Relaxed crystal structures

Li4Ni3V3Sb2O16 (C2/m), relaxed in r2SCAN+U:
{"group": "C2/m", "cell": {"a": 10.304, "b": 5.848, "c": 10.517, "beta": 109.19}, "sites": [["Li", "4i", 0.0586, 0, 0.6805], ["Li", "4i", 0.4319, 0, 0.7987], ["Ni", "2a", 0, 0, 0], ["Ni", "4f", 0.25, 0.25, 0.5], ["V", "2d", 0, 0.5, 0.5], ["V", "4e", 0.25, 0.25, 0], ["Sb", "4i", 0.2483, 0, 0.2553], ["O", "4i", 0.1368, 0, 0.3711], ["O", "4i", 0.1476, 0, 0.9024], ["O", "4i", 0.356, 0, 0.1173], ["O", "4i", 0.385, 0, 0.6005], ["O", "8j", 0.129, 0.273, 0.6269], ["O", "8j", 0.1378, 0.2307, 0.1194]]}
